Relaxed surfaces of Mn4Ni15Sb (P4/mmm)

Miller indices refer to the conventional cell with roughly a = 3.6 Å, c = 17.9 Å. A slab's termination, or an adsorbate's site, needn't be the most stable one. Unless it was free, the lattice is the bulk crystal's, which may come from another functional.

A (115) slab (16 Mn, 60 Ni and 4 Sb atoms, net moment 98.5 μB), relaxed in r2SCAN:
80
Lattice="5.0777 0 0 2.5389 21.8603 0 0 0 20.6206" pbc="T T F"
Sb 5.078 14.492 6.846
Mn 2.539 10.044 7.115
Mn 2.539 1.368 7.173
Mn 5.078 5.706 7.174
Ni 3.816 12.215 7.226
Ni 6.34 12.215 7.226
Ni 2.539 14.521 7.208
Mn 2.539 18.889 7.17
Ni 5.078 1.378 7.311
Ni 1.262 3.534 7.313
Ni 3.816 3.534 7.313
Ni 2.539 5.72 7.316
Ni 1.279 7.874 7.307
Ni 3.798 7.874 7.307
Ni 5.078 10.059 7.276
Ni 3.792 16.718 7.289
Ni 6.363 16.718 7.289
Ni 5.078 18.888 7.308
Ni 3.817 21.051 7.31
Ni 6.338 21.051 7.31
Ni 1.285 10.741 9.225
Ni 3.793 10.741 9.225
Ni 5.078 13.063 9.24
Ni 1.285 2.069 9.28
Ni 3.792 2.069 9.28
Mn 2.539 4.247 9.315
Ni 5.078 4.261 9.283
Ni 1.253 6.409 9.281
Ni 3.825 6.409 9.281
Ni 2.539 8.608 9.281
Mn 5.078 8.575 9.306
Sb 2.539 13.034 9.286
Ni 3.836 15.266 9.269
Ni 6.32 15.266 9.269
Ni 2.539 17.437 9.264
Mn 5.078 17.443 9.315
Ni 3.792 19.591 9.278
Ni 6.364 19.591 9.278
Mn 2.539 21.77 9.312
Ni 5.078 21.781 9.279
Ni 1.285 0.625 11.341
Ni 3.792 0.625 11.341
Ni 2.539 2.773 11.342
Mn 5.078 2.785 11.309
Ni 1.253 4.963 11.343
Ni 3.825 4.963 11.343
Mn 2.539 7.111 11.305
Sb 5.078 11.52 11.335
Ni 5.078 15.946 11.34
Mn 2.539 15.98 11.314
Ni 3.792 18.146 11.339
Ni 6.364 18.146 11.339
Ni 2.539 20.293 11.338
Mn 5.078 20.307 11.305
Ni 5.078 7.118 11.357
Ni 1.297 9.288 11.351
Ni 3.781 9.288 11.351
Ni 2.539 11.492 11.38
Ni 3.824 13.814 11.395
Ni 6.332 13.814 11.395
Ni 5.078 1.316 13.31
Ni 1.279 3.503 13.311
Ni 3.799 3.503 13.311
Ni 2.539 5.666 13.312
Ni 1.253 7.836 13.332
Ni 3.824 7.836 13.332
Ni 2.539 14.496 13.345
Ni 3.818 16.68 13.314
Ni 6.337 16.68 13.314
Ni 5.078 18.835 13.305
Ni 3.8 21.021 13.307
Ni 6.355 21.021 13.307
Mn 2.539 1.326 13.448
Ni 5.078 10.034 13.413
Ni 3.801 12.34 13.394
Ni 6.354 12.34 13.394
Mn 2.539 18.849 13.446
Mn 5.078 5.666 13.451
Mn 5.078 14.511 13.506
Sb 2.539 10.063 13.775

A (115) slab with H added as an adsorbate (1 H, 16 Mn, 60 Ni and 4 Sb atoms, net moment 98.9 μB), relaxed in r2SCAN with the first 40 atoms held:
81
Lattice="5.0777 0 0 2.5389 21.8603 0 0 0 20.6206" pbc="T T F"
Sb 5.078 14.492 5.596
Mn 2.539 1.368 5.923
Mn 5.078 5.706 5.924
Mn 2.539 10.044 5.865
Mn 2.539 18.889 5.92
Ni 5.078 10.059 6.026
Ni 3.816 12.215 5.976
Ni 6.34 12.215 5.976
Ni 2.539 14.521 5.958
Ni 3.792 16.718 6.039
Ni 6.363 16.718 6.039
Ni 5.078 1.378 6.061
Ni 1.262 3.534 6.063
Ni 3.816 3.534 6.063
Ni 2.539 5.72 6.066
Ni 1.279 7.874 6.057
Ni 3.798 7.874 6.057
Ni 5.078 18.888 6.058
Ni 3.817 21.051 6.06
Ni 6.338 21.051 6.06
Ni 1.285 2.069 8.03
Ni 3.792 2.069 8.03
Ni 5.078 4.261 8.033
Ni 1.253 6.409 8.031
Ni 3.825 6.409 8.031
Ni 2.539 8.608 8.031
Ni 1.285 10.741 7.975
Ni 3.793 10.741 7.975
Sb 2.539 13.034 8.036
Ni 5.078 13.063 7.99
Ni 3.836 15.266 8.019
Ni 6.32 15.266 8.019
Ni 2.539 17.437 8.014
Ni 3.792 19.591 8.028
Ni 6.364 19.591 8.028
Ni 5.078 21.781 8.029
Mn 2.539 4.247 8.065
Mn 5.078 8.575 8.056
Mn 5.078 17.443 8.065
Mn 2.539 21.77 8.062
Ni 1.286 0.624 10.094
Ni 3.792 0.624 10.094
Ni 2.539 2.771 10.094
Mn 5.078 2.782 10.061
Ni 1.252 4.961 10.094
Ni 3.826 4.961 10.094
Mn 2.539 7.107 10.054
Ni 5.078 7.113 10.106
Ni 1.295 9.286 10.101
Ni 3.783 9.286 10.101
Sb 5.078 11.52 10.092
Ni 3.821 13.814 10.138
Ni 6.334 13.814 10.138
Ni 5.078 15.944 10.094
Mn 2.539 15.981 10.063
Ni 3.791 18.147 10.091
Ni 6.364 18.147 10.091
Ni 2.539 20.292 10.091
Mn 5.078 20.306 10.058
Ni 2.539 11.503 10.165
Ni 5.078 1.308 12.062
Ni 1.279 3.497 12.063
Ni 3.799 3.497 12.063
Ni 2.539 5.656 12.062
Ni 1.254 7.822 12.079
Ni 3.823 7.822 12.079
Ni 2.539 14.505 12.083
Ni 3.819 16.679 12.063
Ni 6.336 16.679 12.063
Ni 5.078 18.829 12.058
Ni 3.8 21.017 12.061
Ni 6.355 21.017 12.061
Mn 2.539 1.321 12.206
Mn 5.078 5.657 12.206
Ni 5.078 10.001 12.154
Ni 3.793 12.332 12.178
Ni 6.362 12.332 12.178
Mn 2.539 18.847 12.203
Mn 5.078 14.519 12.257
Sb 2.539 10.043 12.513
H 5.078 12.713 13.133

A (115) slab with H added as an adsorbate (1 H, 16 Mn, 60 Ni and 4 Sb atoms, net moment 98.6 μB), relaxed in r2SCAN with the first 40 atoms held:
81
Lattice="5.0777 0 0 2.5389 21.8603 0 0 0 20.6206" pbc="T T F"
Sb 5.078 14.492 5.596
Mn 2.539 1.368 5.923
Mn 5.078 5.706 5.924
Mn 2.539 10.044 5.865
Mn 2.539 18.889 5.92
Ni 5.078 10.059 6.026
Ni 3.816 12.215 5.976
Ni 6.34 12.215 5.976
Ni 2.539 14.521 5.958
Ni 3.792 16.718 6.039
Ni 6.363 16.718 6.039
Ni 5.078 1.378 6.061
Ni 1.262 3.534 6.063
Ni 3.816 3.534 6.063
Ni 2.539 5.72 6.066
Ni 1.279 7.874 6.057
Ni 3.798 7.874 6.057
Ni 5.078 18.888 6.058
Ni 3.817 21.051 6.06
Ni 6.338 21.051 6.06
Ni 1.285 2.069 8.03
Ni 3.792 2.069 8.03
Ni 5.078 4.261 8.033
Ni 1.253 6.409 8.031
Ni 3.825 6.409 8.031
Ni 2.539 8.608 8.031
Ni 1.285 10.741 7.975
Ni 3.793 10.741 7.975
Sb 2.539 13.034 8.036
Ni 5.078 13.063 7.99
Ni 3.836 15.266 8.019
Ni 6.32 15.266 8.019
Ni 2.539 17.437 8.014
Ni 3.792 19.591 8.028
Ni 6.364 19.591 8.028
Ni 5.078 21.781 8.029
Mn 2.539 4.247 8.065
Mn 5.078 8.575 8.056
Mn 5.078 17.443 8.065
Mn 2.539 21.77 8.062
Ni 1.286 0.623 10.094
Ni 3.792 0.623 10.094
Ni 2.539 2.772 10.094
Mn 5.078 2.783 10.062
Ni 1.253 4.963 10.094
Ni 3.825 4.963 10.094
Mn 2.539 7.113 10.057
Ni 5.078 7.114 10.107
Ni 1.286 9.291 10.11
Ni 3.792 9.291 10.11
Ni 2.539 11.506 10.141
Sb 5.078 11.518 10.084
Ni 3.823 13.81 10.147
Ni 6.332 13.81 10.147
Ni 5.078 15.942 10.092
Mn 2.539 15.977 10.064
Ni 3.791 18.143 10.092
Ni 6.365 18.143 10.092
Ni 2.539 20.291 10.091
Mn 5.078 20.304 10.059
Ni 5.078 1.308 12.061
Ni 1.28 3.498 12.064
Ni 3.797 3.498 12.064
Ni 2.539 5.666 12.062
Ni 1.237 7.823 12.084
Ni 3.841 7.823 12.084
Ni 2.539 14.482 12.087
Ni 3.818 16.673 12.063
Ni 6.338 16.673 12.063
Ni 5.078 18.826 12.057
Ni 3.8 21.016 12.061
Ni 6.355 21.016 12.061
Mn 2.539 1.321 12.205
Mn 5.078 5.652 12.208
Ni 5.078 10.079 12.248
Ni 3.803 12.314 12.178
Ni 6.352 12.314 12.178
Mn 2.539 18.843 12.202
Mn 5.078 14.513 12.262
Sb 2.539 10.017 12.46
H 5.078 11.711 13.07

A (115) slab with H added as an adsorbate (1 H, 16 Mn, 60 Ni and 4 Sb atoms, net moment 98.5 μB), relaxed in r2SCAN with the first 40 atoms held:
81
Lattice="5.0777 0 0 2.5389 21.8603 0 0 0 20.6206" pbc="T T F"
Sb 5.078 14.492 5.596
Mn 2.539 1.368 5.923
Mn 5.078 5.706 5.924
Mn 2.539 10.044 5.865
Mn 2.539 18.889 5.92
Ni 5.078 10.059 6.026
Ni 3.816 12.215 5.976
Ni 6.34 12.215 5.976
Ni 2.539 14.521 5.958
Ni 3.792 16.718 6.039
Ni 6.363 16.718 6.039
Ni 5.078 1.378 6.061
Ni 1.262 3.534 6.063
Ni 3.816 3.534 6.063
Ni 2.539 5.72 6.066
Ni 1.279 7.874 6.057
Ni 3.798 7.874 6.057
Ni 5.078 18.888 6.058
Ni 3.817 21.051 6.06
Ni 6.338 21.051 6.06
Ni 1.285 2.069 8.03
Ni 3.792 2.069 8.03
Ni 5.078 4.261 8.033
Ni 1.253 6.409 8.031
Ni 3.825 6.409 8.031
Ni 2.539 8.608 8.031
Ni 1.285 10.741 7.975
Ni 3.793 10.741 7.975
Sb 2.539 13.034 8.036
Ni 5.078 13.063 7.99
Ni 3.836 15.266 8.019
Ni 6.32 15.266 8.019
Ni 2.539 17.437 8.014
Ni 3.792 19.591 8.028
Ni 6.364 19.591 8.028
Ni 5.078 21.781 8.029
Mn 2.539 4.247 8.065
Mn 5.078 8.575 8.056
Mn 5.078 17.443 8.065
Mn 2.539 21.77 8.062
Ni 1.285 0.623 10.095
Ni 3.793 0.623 10.095
Ni 2.539 2.777 10.099
Mn 5.078 2.781 10.051
Ni 1.252 4.962 10.095
Ni 3.826 4.962 10.095
Mn 2.539 7.112 10.055
Ni 5.078 7.119 10.108
Ni 1.297 9.288 10.101
Ni 3.781 9.288 10.101
Ni 2.539 11.491 10.132
Sb 5.078 11.52 10.084
Ni 3.824 13.813 10.147
Ni 6.331 13.813 10.147
Ni 5.078 15.944 10.092
Mn 2.539 15.977 10.066
Ni 3.791 18.143 10.093
Ni 6.364 18.143 10.093
Ni 2.539 20.289 10.087
Mn 5.078 20.303 10.058
Ni 2.539 5.651 12.049
Ni 5.078 1.322 12.091
Ni 1.27 3.501 12.085
Ni 3.808 3.501 12.085
Ni 1.255 7.838 12.082
Ni 3.823 7.838 12.082
Ni 3.803 12.339 12.144
Ni 6.353 12.339 12.144
Ni 2.539 14.493 12.097
Ni 3.818 16.676 12.065
Ni 6.337 16.676 12.065
Ni 5.078 18.831 12.058
Ni 3.794 21.02 12.054
Ni 6.362 21.02 12.054
Mn 2.539 1.319 12.211
Mn 5.078 5.676 12.209
Ni 5.078 10.034 12.16
Mn 2.539 18.844 12.203
Mn 5.078 14.509 12.259
Sb 2.539 10.065 12.525
H 5.078 2.78 12.962
